Relaxed structures from a DFT study of a free-standing 1.18 nm thick (001) film of NbAs (I41md); 8 atomic layers, unlike faces with the top one Nb-terminated, with 8.3 F atoms/nm² adsorbed in an ordered layer on the top face

They can include metastable forms, forms that only their symmetry keeps from distorting, and reference structures, such as a clean host or a free molecule. Many lattices were held, and may come from another functional.

A film (4 As, 1 F and 4 Nb atoms), relaxed in PBEsol:
9
Lattice="3.4692 0 0 0 3.4692 0 0 0 24.8" pbc="T T F"
As 0.074 1.74 7.426
Nb 1.808 0.005 8.392
As 0.075 0.006 10.35
Nb 1.81 1.741 11.314
As 1.815 0.007 13.265
Nb 0.081 1.742 14.228
As 1.818 1.743 16.165
Nb 0.084 0.007 17.169
F 0.088 1.742 18.542

A film (4 As, 1 F and 4 Nb atoms), relaxed in PBEsol:
9
Lattice="3.4692 0 0 0 3.4692 0 0 0 24.8" pbc="T T F"
As 0.015 1.836 7.453
Nb 1.749 0.102 8.41
As 0.015 0.102 10.367
Nb 1.749 1.836 11.321
As 1.749 0.102 13.27
Nb 0.015 1.836 14.224
As 1.749 1.836 16.154
Nb 0.015 0.102 17.143
F 1.749 0.102 18.545

A film (4 As, 1 F and 4 Nb atoms), relaxed in r2SCAN:
9
Lattice="3.4692 0 0 0 3.4692 0 0 0 24.8" pbc="T T F"
As 0.015 1.836 7.321
Nb 1.749 0.102 8.322
As 0.015 0.102 10.303
Nb 1.749 1.836 11.296
As 1.749 0.102 13.273
Nb 0.015 1.836 14.268
As 1.749 1.836 16.22
Nb 0.015 0.102 17.234
F 1.749 0.102 18.648

A film (4 As, 1 F and 4 Nb atoms), relaxed in PBEsol:
9
Lattice="3.4692 0 0 0 3.4692 0 0 0 24.8" pbc="T T F"
As 0.015 1.742 7.534
Nb 1.75 0.007 8.491
As 0.015 0.007 10.449
Nb 1.75 1.742 11.404
As 1.75 0.007 13.36
Nb 0.015 1.742 14.302
As 1.75 1.742 16.27
Nb 0.015 0.007 17.194
F 0.015 0.007 19.083

A film (4 As, 1 F and 4 Nb atoms), relaxed in r2SCAN:
9
Lattice="3.4692 0 0 0 3.4692 0 0 0 24.8" pbc="T T F"
As 0.015 1.742 7.411
Nb 1.75 0.007 8.411
As 0.015 0.007 10.393
Nb 1.75 1.742 11.385
As 1.75 0.007 13.367
Nb 0.015 1.742 14.342
As 1.75 1.742 16.336
Nb 0.015 0.007 17.274
F 0.015 0.007 19.169
